Relaxed structures: P63mc CdSe(10-10) on P21/c La2Si2O7(100)

4 cells of CdSe(10-10) on 1 of La2Si2O7(100), with [1-210] along [010]; the film is strained by +1.0% and +0.6% in the plane and −0.8% along its normal. The learned potential PET-MAD placed the film on the substrate, for up to three pairs of terminations. DFT then relaxed up to 6 Å on each side of the interface, with the rest of the substrate held and the rest of the film rigid, and the same atoms of each slab alone.

The interface (48 Cd, 32 La, 112 O, 48 Se and 32 Si atoms), relaxed in r2SCAN+rVV10:
272
Lattice="8.7458 0 0 0 14.1771 0 0 0 56" pbc="T T F"
O 1.281 1.948 7.406
La 1.663 4.303 7.375
O 3.092 9.034 7.407
La 2.709 11.393 7.376
O 2.384 6.43 7.865
O 1.987 13.521 7.858
O 3.698 3.902 8.243
O 0.673 10.988 8.241
Si 2.088 0.877 8.325
O 8.281 4.129 8.291
Si 2.285 7.965 8.328
O 4.836 11.219 8.29
O 3.643 1.284 8.546
O 0.731 8.373 8.553
La 7.81 1.668 8.823
La 5.305 8.758 8.822
Si 4.248 2.674 9.148
O 5.564 6.378 9.143
O 7.553 13.463 9.143
Si 0.123 9.764 9.15
O 5.831 2.572 9.252
O 7.285 9.66 9.26
O 1.298 0.955 9.784
O 3.079 8.045 9.785
Si 4.533 11.587 9.849
O 1.46 4.509 9.882
Si 8.584 4.498 9.85
O 2.91 11.603 9.877
La 3.496 5.584 10.227
La 0.874 12.674 10.228
O 7.968 5.913 10.337
O 5.149 13.001 10.34
Si 6.413 6.328 10.528
Si 6.704 13.416 10.528
O 3.777 2.992 10.682
O 0.597 10.085 10.683
O 8.142 3.244 10.777
O 4.973 10.332 10.776
O 6.921 0.714 11.144
O 6.198 7.801 11.146
O 5.653 5.267 11.521
O 7.465 12.357 11.522
La 1.661 2.329 11.854
La 2.712 9.419 11.855
La 5.998 2.746 12.014
La 7.12 9.833 12.013
O 3.01 6.812 12.345
O 1.364 13.902 12.345
O 2.318 4.328 13.115
O 2.055 11.416 13.115
O 3.637 1.95 13.199
O 0.736 9.039 13.199
O 8.451 2.071 13.335
O 4.668 9.16 13.335
Si 2.225 5.902 13.445
Si 2.147 12.991 13.445
O 0.685 6.373 13.631
O 3.688 13.462 13.631
O 5.873 0.82 13.65
La 5.317 6.678 13.704
O 7.246 7.908 13.65
La 7.801 13.766 13.704
Si 4.311 0.732 14.035
Si 0.062 7.821 14.035
O 5.648 4.125 14.122
O 7.47 11.214 14.122
O 3.097 6.072 14.836
O 1.275 13.161 14.836
Si 8.684 2.377 14.923
Si 4.435 9.466 14.923
O 1.5 2.289 15.308
La 3.428 3.52 15.253
O 8.061 3.825 15.326
O 2.873 9.378 15.308
La 0.945 10.609 15.253
O 5.058 10.913 15.326
Si 6.52 4.295 15.513
Si 6.598 11.384 15.513
O 4.078 1.038 15.623
O 0.295 8.127 15.623
O 8.01 1.159 15.759
O 6.428 5.87 15.843
O 5.109 8.247 15.759
O 6.691 12.958 15.843
O 5.727 3.389 16.618
O 7.392 10.478 16.618
La 1.67 0.317 16.886
La 2.703 7.405 16.886
La 6.043 0.753 17.098
La 7.076 7.841 17.098
O 3.019 4.769 17.366
O 1.354 11.857 17.366
O 2.318 2.288 18.141
O 2.055 9.377 18.141
O 0.736 7 18.225
O 3.637 14.088 18.225
O 8.451 0.032 18.361
O 4.668 7.12 18.361
Si 2.225 3.863 18.471
Si 2.147 10.951 18.471
O 0.685 4.333 18.658
La 5.317 4.638 18.731
O 7.246 5.869 18.676
O 3.688 11.422 18.658
La 7.801 11.726 18.731
O 5.873 12.957 18.676
O 5.648 2.086 19.148
Si 0.062 5.781 19.061
O 7.47 9.175 19.148
Si 4.311 12.87 19.061
Si 8.684 0.337 19.949
O 3.097 4.033 19.862
Si 4.435 7.426 19.949
O 1.275 11.121 19.862
O 1.5 0.25 20.334
La 3.428 1.481 20.28
O 2.873 7.338 20.334
La 0.945 8.569 20.28
O 8.061 1.785 20.353
O 5.058 8.874 20.353
Si 6.52 2.256 20.539
Si 6.598 9.344 20.539
O 0.295 6.087 20.649
O 4.078 13.176 20.649
O 5.109 6.208 20.785
O 8.01 13.296 20.785
O 6.428 3.83 20.869
O 6.691 10.919 20.869
O 5.714 1.361 21.645
O 7.409 8.454 21.647
La 2.686 5.335 21.857
La 1.721 12.423 21.852
La 7.15 5.872 22.11
La 5.975 12.964 22.109
O 2.966 2.658 22.379
O 1.44 9.727 22.375
O 2.19 0.188 23.113
O 2.234 7.266 23.131
O 0.722 4.96 23.197
O 3.693 12.047 23.186
Si 2.158 1.762 23.493
Si 2.252 8.842 23.495
O 0.619 2.287 23.608
O 3.788 9.377 23.612
O 7.187 3.899 23.751
O 4.034 4.983 23.795
O 5.967 10.992 23.783
O 0.44 12.046 23.821
La 5.12 2.66 23.862
La 8.037 9.745 23.87
Si 0.033 3.738 24.023
Si 4.37 10.829 24.028
O 5.407 0.109 24.144
O 7.725 7.188 24.15
O 3.05 1.804 24.855
O 1.355 8.887 24.854
O 7.777 13.825 25.148
La 1.137 6.452 25.202
O 5.365 6.765 25.226
La 3.263 13.547 25.194
Si 4.395 5.466 25.305
Si 0.027 12.552 25.308
Si 6.318 0.212 25.513
Si 6.844 7.306 25.538
O 0.342 4.082 25.582
O 4.046 11.179 25.583
O 6.43 1.787 25.811
O 6.757 8.885 25.829
O 5.184 4.22 25.945
O 7.984 11.312 25.957
O 3.17 5.923 26.272
O 1.228 13.048 26.284
O 7.668 6.379 26.613
O 5.505 13.465 26.599
La 7.189 3.762 26.828
La 5.965 10.865 26.812
Cd 3.996 6.281 28.37
Cd 0.471 13.373 28.398
Se 4.407 2.157 28.506
Se 0.123 9.226 28.467
Se 8.704 1.772 28.673
Se 4.553 8.842 28.687
Cd 8.377 6.742 28.823
Cd 4.85 13.838 28.817
Se 6.318 5.29 29.648
Se 6.912 12.377 29.633
Se 2.633 12.499 29.648
Se 1.86 5.414 29.656
Cd 2.17 2.727 29.752
Cd 2.337 9.802 29.75
Cd 6.524 2.53 30.03
Cd 6.765 9.61 29.996
Cd 6.625 6.101 32.195
Cd 2.261 6.224 32.167
Cd 6.64 13.174 32.186
Cd 2.26 13.312 32.166
Se 2.256 1.8 32.257
Se 2.264 8.889 32.259
Se 6.626 1.655 32.44
Se 6.642 8.76 32.419
Cd 0.074 2.673 33.452
Cd 4.447 2.673 33.452
Se 0.073 5.334 33.453
Se 4.446 5.334 33.453
Cd 0.074 9.762 33.452
Cd 4.447 9.762 33.452
Se 0.073 12.422 33.453
Se 4.446 12.422 33.453
Se 0.075 1.788 35.953
Se 4.447 1.788 35.953
Cd 0.073 6.217 35.954
Cd 4.446 6.217 35.954
Se 0.075 8.877 35.953
Se 4.447 8.877 35.953
Cd 0.073 13.305 35.954
Cd 4.446 13.305 35.954
Cd 2.26 2.673 37.171
Cd 6.633 2.673 37.171
Se 2.26 5.334 37.172
Se 6.632 5.334 37.172
Cd 2.26 9.762 37.171
Cd 6.633 9.762 37.171
Se 2.26 12.422 37.172
Se 6.632 12.422 37.172
Se 2.261 1.788 39.672
Se 6.634 1.788 39.672
Cd 2.259 6.217 39.673
Cd 6.632 6.217 39.673
Se 2.261 8.877 39.672
Se 6.634 8.877 39.672
Cd 2.259 13.305 39.673
Cd 6.632 13.305 39.673
Cd 0.074 2.673 40.891
Cd 4.447 2.673 40.891
Se 0.073 5.334 40.892
Se 4.446 5.334 40.892
Cd 0.074 9.762 40.891
Cd 4.447 9.762 40.891
Se 0.073 12.422 40.892
Se 4.446 12.422 40.892
Se 0.075 1.788 43.391
Se 4.447 1.788 43.391
Cd 0.073 6.217 43.392
Cd 4.446 6.217 43.392
Se 0.075 8.877 43.391
Se 4.447 8.877 43.391
Cd 0.073 13.305 43.392
Cd 4.446 13.305 43.392
Cd 2.262 2.708 44.558
Cd 6.635 2.708 44.558
Se 2.259 5.366 44.627
Se 6.632 5.366 44.627
Cd 2.262 9.797 44.558
Cd 6.635 9.797 44.558
Se 2.259 12.455 44.627
Se 6.632 12.455 44.627
Se 2.261 1.86 47.085
Se 6.633 1.86 47.085
Se 2.261 8.948 47.085
Se 6.633 8.948 47.085
Cd 2.263 6.215 47.175
Cd 6.636 6.215 47.175
Cd 2.263 13.304 47.175
Cd 6.636 13.304 47.175
Cd 0.075 3.179 47.676
Cd 4.448 3.179 47.676
Cd 0.075 10.268 47.676
Cd 4.448 10.268 47.676
Se 0.076 5.572 48.49
Se 4.449 5.572 48.49
Se 0.076 12.661 48.49
Se 4.449 12.661 48.49

The strained slab of P63mc CdSe(10-10) alone (48 Cd and 48 Se atoms), relaxed in r2SCAN+rVV10:
96
Lattice="8.7458 0 0 0 14.1771 0 0 0 33.6" pbc="T T F"
Se 4.337 2.053 6.733
Se 8.709 2.052 6.734
Se 4.336 9.139 6.736
Se 8.708 9.14 6.734
Cd 4.334 6.748 7.548
Cd 8.706 6.749 7.548
Cd 8.706 13.838 7.549
Cd 4.333 13.839 7.55
Cd 2.151 2.702 8.043
Cd 6.523 2.701 8.045
Cd 2.15 9.79 8.044
Cd 6.523 9.79 8.045
Se 2.147 5.435 8.137
Se 6.521 5.434 8.137
Se 2.147 12.524 8.139
Se 6.519 12.523 8.138
Se 2.147 1.856 10.595
Se 6.52 1.855 10.597
Se 2.147 8.944 10.596
Se 6.52 8.943 10.597
Cd 2.148 6.285 10.663
Cd 6.521 6.285 10.664
Cd 2.148 13.374 10.664
Cd 6.521 13.374 10.664
Cd 4.334 2.703 11.829
Cd 8.707 2.703 11.829
Se 4.333 5.364 11.83
Se 8.706 5.364 11.83
Cd 4.334 9.791 11.829
Cd 8.707 9.791 11.829
Se 4.333 12.452 11.83
Se 8.706 12.452 11.83
Se 4.334 1.818 14.329
Se 8.707 1.818 14.329
Cd 4.333 6.247 14.33
Cd 8.706 6.247 14.33
Se 4.334 8.906 14.329
Se 8.707 8.906 14.329
Cd 4.333 13.335 14.33
Cd 8.706 13.335 14.33
Cd 2.147 2.703 15.548
Cd 6.52 2.703 15.548
Se 2.147 5.364 15.549
Se 6.519 5.364 15.549
Cd 2.147 9.791 15.548
Cd 6.52 9.791 15.548
Se 2.147 12.452 15.549
Se 6.519 12.452 15.549
Se 2.148 1.818 18.049
Se 6.521 1.818 18.049
Cd 2.146 6.247 18.049
Cd 6.519 6.247 18.049
Se 2.148 8.906 18.049
Se 6.521 8.906 18.049
Cd 2.146 13.335 18.049
Cd 6.519 13.335 18.049
Cd 4.334 2.703 19.267
Cd 8.707 2.703 19.267
Se 4.333 5.364 19.268
Se 8.706 5.364 19.268
Cd 4.334 9.791 19.267
Cd 8.707 9.791 19.267
Se 4.333 12.452 19.268
Se 8.706 12.452 19.268
Se 4.334 1.818 21.768
Se 8.707 1.818 21.768
Cd 4.333 6.247 21.769
Cd 8.706 6.247 21.769
Se 4.334 8.906 21.768
Se 8.707 8.906 21.768
Cd 4.333 13.335 21.769
Cd 8.706 13.335 21.769
Cd 2.149 2.738 22.934
Cd 6.522 2.738 22.934
Cd 2.149 9.826 22.934
Cd 6.522 9.826 22.934
Se 2.146 5.396 23.003
Se 6.519 5.396 23.003
Se 2.146 12.485 23.003
Se 6.519 12.485 23.003
Se 2.148 1.889 25.462
Se 6.521 1.889 25.462
Se 2.148 8.978 25.462
Se 6.521 8.978 25.462
Cd 2.15 6.245 25.552
Cd 6.523 6.245 25.552
Cd 2.15 13.334 25.552
Cd 6.523 13.334 25.552
Cd 4.335 3.209 26.053
Cd 8.707 3.209 26.053
Cd 4.335 10.297 26.053
Cd 8.707 10.297 26.053
Se 4.336 5.602 26.867
Se 8.709 5.602 26.867
Se 4.336 12.69 26.867
Se 8.709 12.69 26.867
